Relaxed structures: Fm-3m Pb(111) on Fm-3m K2PtCl6(111)

4 cells of Pb(111) on 1 of K2PtCl6(111), with [1-10] along [10-1]; the film is strained by −2.6% and −2.6% in the plane and +3.2% along its normal. The learned potential PET-MAD placed the film on the substrate, for up to three pairs of terminations. DFT then relaxed up to 6 Å on each side of the interface, with the rest of the substrate held and the rest of the film rigid, and the same atoms of each slab alone.

The interface (24 Cl, 8 K, 20 Pb and 4 Pt atoms), relaxed in r2SCAN+rVV10:
56
Lattice="6.8319 0 0 -3.416 5.9166 0 0 0 48" pbc="T T F"
Cl 1.659 0.957 6.759
Cl 5.177 0.953 6.762
Cl 3.42 4.003 6.758
K 0.004 3.938 6.969
Pt -3.41 5.915 8.091
Cl 0.002 1.887 9.466
K 3.419 1.972 9.54
Cl -1.773 4.974 9.464
Cl 1.788 4.966 9.464
K 0 0 12.322
Cl 3.416 0.072 12.373
Cl 1.771 2.922 12.373
Cl 5.061 2.922 12.373
Pt 3.416 1.972 13.717
Cl 1.771 1.022 15.06
Cl 5.061 1.022 15.06
K 0 3.944 15.111
Cl 3.416 3.872 15.06
K 3.416 1.972 17.901
Cl 0 2.045 17.952
Cl -1.645 4.894 17.952
Cl 1.645 4.894 17.952
Pt 0 3.944 19.295
Cl -1.645 2.994 20.639
Cl 1.645 2.994 20.639
Cl 0 5.844 20.639
K 0 0 20.69
K -0.003 3.944 23.359
Cl 5.178 0.938 23.586
Cl 1.638 0.966 23.578
Cl 3.431 4.016 23.583
Pt 0.004 0.005 24.986
K 3.412 1.975 25.89
Cl -0.01 1.958 26.373
Cl 1.744 4.934 26.381
Cl -1.713 4.963 26.375
Pb 0.115 2.127 29.375
Pb -1.586 5.056 29.386
Pb 1.81 5.054 29.368
Pb 3.527 2.11 29.685
Pb 1.839 1.104 32.361
Pb 5.313 1.093 32.367
Pb 0.156 4.067 32.365
Pb 3.564 4.091 32.366
Pb 0.212 0.089 35.258
Pb 3.628 0.089 35.258
Pb -1.496 3.048 35.258
Pb 1.92 3.048 35.258
Pb 0.211 2.066 38.259
Pb 3.627 2.066 38.259
Pb -1.497 5.024 38.259
Pb 1.919 5.024 38.259
Pb 1.934 1.08 41.12
Pb 5.351 1.08 41.12
Pb 0.227 4.038 41.12
Pb 3.643 4.038 41.12

The slab of Fm-3m K2PtCl6(111) alone (24 Cl, 8 K and 4 Pt atoms), relaxed in r2SCAN+rVV10:
36
Lattice="6.8319 0 0 -3.416 5.9166 0 0 0 33.6" pbc="T T F"
Cl 1.659 0.957 7.056
Cl 5.177 0.953 7.06
Cl 3.42 4.003 7.055
K 0.004 3.938 7.267
Pt -3.41 5.915 8.389
Cl 0.002 1.887 9.763
K 3.419 1.972 9.837
Cl -1.773 4.974 9.761
Cl 1.788 4.966 9.761
K 0 0 12.62
Cl 3.416 0.072 12.671
Cl 1.771 2.922 12.671
Cl 5.061 2.922 12.671
Pt 3.416 1.972 14.015
Cl 1.771 1.022 15.358
Cl 5.061 1.022 15.358
K 0 3.944 15.409
Cl 3.416 3.872 15.358
Cl 0 2.045 18.249
K 3.416 1.972 18.198
Cl -1.645 4.894 18.249
Cl 1.645 4.894 18.249
Pt 0 3.944 19.593
Cl -1.645 2.994 20.936
Cl 1.645 2.994 20.936
Cl 0 5.844 20.936
K 0 0 20.987
Cl 5.176 0.931 23.839
Cl 1.614 0.969 23.833
K -0.005 3.946 23.787
Cl 3.428 4.036 23.834
Pt 6.824 0.006 25.205
K 3.401 1.98 26.326
Cl -0.028 1.916 26.53
Cl 1.768 4.947 26.532
Cl -1.755 4.987 26.526

The strained slab of Fm-3m Pb(111) alone (20 Pb atoms), relaxed in r2SCAN+rVV10:
20
Lattice="6.8319 0 0 -3.416 5.9166 0 0 0 25.6" pbc="T T F"
Pb 0.176 2.086 6.965
Pb 3.592 2.086 6.965
Pb -1.532 5.044 6.965
Pb 1.884 5.044 6.965
Pb 1.878 1.097 9.792
Pb 5.294 1.097 9.792
Pb 0.17 4.055 9.792
Pb 3.586 4.055 9.792
Pb 0.175 0.106 12.774
Pb 3.591 0.106 12.774
Pb -1.533 3.065 12.774
Pb 1.883 3.065 12.774
Pb 0.174 2.083 15.774
Pb 3.59 2.083 15.774
Pb -1.534 5.041 15.774
Pb 1.882 5.041 15.774
Pb 1.898 1.097 18.635
Pb 5.314 1.097 18.635
Pb 0.19 4.055 18.635
Pb 3.606 4.055 18.635
